Relaxed structures: Fm-3m YSb(100) on I-4 BPO4(100)

3 cells of YSb(100) on 2 of BPO4(100), with [011] along [010]; the film is strained by +1.2% and −1.6% in the plane and +0.3% along its normal. The learned potential PET-MAD placed the film on the substrate, for up to three pairs of terminations. DFT then relaxed up to 6 Å on each side of the interface, with the rest of the substrate held and the rest of the film rigid, and the same atoms of each slab alone.

The interface (18 B, 72 O, 18 P, 12 Sb and 12 Y atoms), relaxed in r2SCAN+rVV10:
132
Lattice="4.3084 0 0 0 13.2969 0 0 0 44.8" pbc="T T F"
O 2.772 2.576 6.626
O 2.772 9.225 6.626
O 0.926 0.884 7.231
O 0.926 7.532 7.231
P 2.16 1.774 7.661
P 2.16 8.423 7.661
B 0.087 0.277 8.12
B 0.087 6.925 8.12
O 3.114 0.647 8.322
O 3.114 7.295 8.322
O 0.59 5.855 8.849
O 0.59 12.504 8.849
O 1.556 2.471 8.928
O 1.556 9.119 8.928
O 3.186 4.144 9.338
O 3.186 10.792 9.338
B 2.149 3.299 9.933
B 2.149 9.948 9.933
P 4.288 4.974 9.975
P 4.288 11.622 9.975
O 1.113 4.141 10.56
O 1.113 10.789 10.56
O 2.775 2.506 11.007
O 2.775 9.154 11.007
O 3.686 5.829 11.091
O 3.686 12.477 11.091
O 1.037 0.816 11.506
O 1.037 7.464 11.506
B 4.308 0 12.134
P 2.155 1.666 12.124
B 4.308 6.649 12.134
P 2.155 8.314 12.124
O 3.267 0.819 12.751
O 3.267 7.467 12.751
O 1.535 2.505 13.244
O 0.619 5.829 13.173
O 1.535 9.154 13.244
O 0.619 12.478 13.173
O 3.196 4.143 13.667
O 3.196 10.792 13.667
B 2.154 3.324 14.286
P 0 4.986 14.286
B 2.154 9.973 14.286
P 0 11.635 14.286
O 1.113 4.143 14.905
O 1.113 10.792 14.905
O 2.773 2.505 15.327
O 2.773 9.154 15.327
O 3.689 5.829 15.399
O 3.689 12.478 15.399
O 1.042 0.819 15.821
O 1.042 7.467 15.821
B 0 0 16.44
P 2.154 1.662 16.44
B 0 6.648 16.44
P 2.154 8.311 16.44
O 3.267 0.819 17.059
O 3.267 7.467 17.059
O 0.619 5.829 17.482
O 0.619 12.478 17.482
O 1.535 2.505 17.553
O 1.535 9.154 17.553
O 3.196 4.143 17.975
O 3.196 10.792 17.975
B 2.154 3.324 18.594
P 0 4.986 18.594
B 2.154 9.973 18.594
P 0 11.635 18.594
O 1.113 4.143 19.214
O 1.113 10.792 19.214
O 2.773 2.505 19.636
O 2.773 9.154 19.636
O 3.689 5.829 19.707
O 3.689 12.478 19.707
O 1.042 0.819 20.129
O 1.042 7.467 20.129
B 0.002 0.002 20.739
B 0.001 6.645 20.747
P 2.158 8.306 20.749
P 2.152 1.669 20.764
O 3.273 0.817 21.377
O 3.275 7.461 21.372
O 0.61 5.82 21.798
O 0.645 12.473 21.762
O 1.533 2.503 21.89
O 1.537 9.14 21.866
O 3.236 10.756 22.246
O 3.147 4.173 22.374
P 4.3 4.998 22.933
B 2.194 9.943 22.905
P 0.053 11.584 22.852
B 2.115 3.308 22.989
O 1.169 10.783 23.497
O 1.068 4.141 23.574
O 2.797 9.143 23.923
O 2.69 2.505 24.021
O 3.758 12.425 24.001
O 3.733 5.914 24.052
O 1.355 0.453 24.471
O 1.194 7.393 24.583
B 0.057 0.137 24.73
B 4.23 6.982 24.79
P 2.235 1.588 25.193
P 2.18 8.499 25.206
O 3.574 0.878 25.53
O 3.379 7.604 25.645
O 1.621 9.396 26.207
O 1.589 2.142 26.373
Sb 3.816 12.417 28.517
Sb 3.804 3.641 28.709
Y 1.659 10.148 28.676
Y 1.635 1.421 28.751
Sb 3.826 7.933 28.798
Y 1.662 5.773 29.041
Sb 1.663 1.322 31.849
Y 3.816 3.532 31.84
Sb 1.667 10.214 31.828
Y 3.82 12.407 31.751
Y 3.82 8.013 31.87
Sb 1.664 5.767 31.984
Sb 3.819 3.551 34.92
Sb 3.819 7.983 34.92
Sb 3.819 12.415 34.92
Y 1.667 1.334 35
Y 1.667 5.766 35
Y 1.667 10.199 35
Y 3.817 3.552 37.91
Y 3.817 7.984 37.91
Y 3.817 12.416 37.91
Sb 1.664 1.335 38.162
Sb 1.664 5.767 38.162
Sb 1.664 10.199 38.162

The strained slab of Fm-3m YSb(100) alone (12 Sb and 12 Y atoms), relaxed in r2SCAN+rVV10:
24
Lattice="4.3084 0 0 0 13.2969 0 0 0 23.04" pbc="T T F"
Sb 3.817 3.474 6.764
Sb 3.817 7.906 6.764
Sb 3.817 12.338 6.764
Y 1.662 1.257 7.002
Y 1.662 5.69 7.002
Y 1.662 10.122 7.002
Y 3.819 3.472 9.922
Y 3.819 7.904 9.922
Y 3.819 12.336 9.922
Sb 1.665 1.256 10.013
Sb 1.665 5.688 10.013
Sb 1.665 10.12 10.013
Sb 3.821 3.469 13.025
Sb 3.821 7.901 13.025
Sb 3.821 12.333 13.025
Y 1.669 1.252 13.104
Y 1.669 5.684 13.104
Y 1.669 10.117 13.104
Y 3.819 3.47 16.015
Y 3.819 7.902 16.015
Y 3.819 12.334 16.015
Sb 1.666 1.252 16.266
Sb 1.666 5.685 16.266
Sb 1.666 10.117 16.266
